Relaxed surfaces of BaO (Fm-3m)

Miller indices refer to the conventional cell with roughly a = 5.6 Å. A slab's termination, or an adsorbate's site, needn't be the most stable one. Unless it was free, the lattice is the bulk crystal's, which may come from another functional.

A (100) slab (6 Ba and 6 O atoms), relaxed in r2SCAN:
12
Lattice="3.9202 0 0 0 3.9202 0 0 0 29.66" pbc="T T F"
Ba 0 0 7.932
O 1.96 1.96 8.083
O 0 0 10.552
Ba 1.96 1.96 10.66
Ba 0 0 13.448
O 1.96 1.96 13.517
O 0 0 16.143
Ba 1.96 1.96 16.212
Ba 0 0 19
O 1.96 1.96 19.108
O 0 0 21.577
Ba 1.96 1.96 21.728
